Relaxed structures: Rh6B2Sn3Bi2

One point defect at a time was put into Rh6B2Sn3Bi2: B vacancy (site 2 of 2); Bi vacancy. The perfect cell has 26 atoms. Its lattice was held, and the atoms relaxed.

Rh6B2Sn3Bi2 (P-62m), relaxed in r2SCAN:
{"group": "P-62m", "cell": {"a": 6.696, "c": 5.639}, "sites": [["B", "1a", 0, 0, 0], ["B", "1b", 0, 0, 0.5], ["Bi", "2d", "1/3", "2/3", 0.5], ["Rh", "6i", 0, 0.753, 0.2508], ["Sn", "3f", 0, 0.4014, 0]]}

Rh6B2Sn3Bi2 (P-62m), relaxed in PBEsol:
{"group": "P-62m", "cell": {"a": 6.666, "c": 5.603}, "sites": [["B", "1a", 0, 0, 0], ["B", "1b", 0, 0, 0.5], ["Bi", "2d", "1/3", "2/3", 0.5], ["Rh", "6i", 0, 0.2468, 0.2512], ["Sn", "3f", 0, 0.597, 0]]}

Rh6B2Sn3Bi2 (P-62m), relaxed in r2SCAN+SOC:
{"group": "P-62m", "cell": {"a": 6.696, "c": 5.649}, "sites": [["B", "1a", 0, 0, 0], ["B", "1b", 0, 0, 0.5], ["Bi", "2d", "1/3", "2/3", 0.5], ["Rh", "6i", 0, 0.7534, 0.2505], ["Sn", "3f", 0, 0.4011, 0]]}

A neutral B vacancy (site 2 of 2) in Rh6B2Sn3Bi2 (P-62m), 26-atom cell, relaxed in r2SCAN:
{"group": "P-62m", "cell": {"a": 6.696, "c": 11.279}, "sites": [["B", "1b", 0, 0, 0.5], ["B", "2e", 0, 0, 0.2387], ["Bi", "2c", "1/3", "2/3", 0], ["Bi", "2d", "1/3", "2/3", 0.5], ["Rh", "6i", 0, 0.2459, 0.3753], ["Rh", "6i", 0, 0.2547, 0.1241], ["Sn", "6i", 0, 0.5989, 0.2482]]}

A neutral B vacancy (site 2 of 2) in Rh6B2Sn3Bi2 (P-62m), 26-atom cell, relaxed in PBEsol:
{"group": "P-62m", "cell": {"a": 6.666, "c": 11.207}, "sites": [["B", "1b", 0, 0, 0.5], ["B", "2e", 0, 0, 0.2404], ["Bi", "2c", "1/3", "2/3", 0], ["Bi", "2d", "1/3", "2/3", 0.5], ["Rh", "6i", 0, 0.2458, 0.3754], ["Rh", "6i", 0, 0.2519, 0.1232], ["Sn", "6i", 0, 0.5968, 0.2477]]}

A neutral B vacancy (site 2 of 2) in Rh6B2Sn3Bi2 (P-62m), 26-atom cell, relaxed in r2SCAN+SOC:
{"group": "P-62m", "cell": {"a": 6.696, "c": 11.298}, "sites": [["B", "1b", 0, 0, 0.5], ["B", "2e", 0, 0, 0.2388], ["Bi", "2c", "1/3", "2/3", 0], ["Bi", "2d", "1/3", "2/3", 0.5], ["Rh", "6i", 0, 0.2456, 0.3753], ["Rh", "6i", 0, 0.2546, 0.1242], ["Sn", "6i", 0, 0.5993, 0.2482]]}

A neutral Bi vacancy in Rh6B2Sn3Bi2 (P-62m), 26-atom cell, relaxed in r2SCAN:
{"group": "P-6", "cell": {"a": 6.696, "c": 11.279}, "sites": [["B", "1e", "2/3", "1/3", 0], ["B", "1f", "2/3", "1/3", 0.5], ["B", "2i", "2/3", "1/3", 0.25], ["Bi", "1b", 0, 0, 0.5], ["Bi", "1c", "1/3", "2/3", 0], ["Bi", "1d", "1/3", "2/3", 0.5], ["Rh", "6l", 0.4196, 0.0865, 0.3754], ["Rh", "6l", 0.4297, 0.0814, 0.1257], ["Sn", "6l", 0.0653, 0.7436, 0.2435]]}

A neutral Bi vacancy in Rh6B2Sn3Bi2 (P-62m), 26-atom cell, relaxed in PBEsol:
{"group": "P-6", "cell": {"a": 6.666, "c": 11.207}, "sites": [["B", "1e", "2/3", "1/3", 0], ["B", "1f", "2/3", "1/3", 0.5], ["B", "2i", "2/3", "1/3", 0.2498], ["Bi", "1b", 0, 0, 0.5], ["Bi", "1c", "1/3", "2/3", 0], ["Bi", "1d", "1/3", "2/3", 0.5], ["Rh", "6l", 0.4198, 0.0865, 0.3756], ["Rh", "6l", 0.4293, 0.0818, 0.1253], ["Sn", "6l", 0.0667, 0.7444, 0.2437]]}

A neutral Bi vacancy in Rh6B2Sn3Bi2 (P-62m), 26-atom cell, relaxed in r2SCAN+SOC:
{"group": "P-6", "cell": {"a": 6.696, "c": 11.298}, "sites": [["B", "1e", "2/3", "1/3", 0], ["B", "1f", "2/3", "1/3", 0.5], ["B", "2i", "2/3", "1/3", 0.25], ["Bi", "1b", 0, 0, 0.5], ["Bi", "1c", "1/3", "2/3", 0], ["Bi", "1d", "1/3", "2/3", 0.5], ["Rh", "6l", 0.42, 0.0867, 0.3753], ["Rh", "6l", 0.4298, 0.0815, 0.1257], ["Sn", "6l", 0.0649, 0.7434, 0.2434]]}
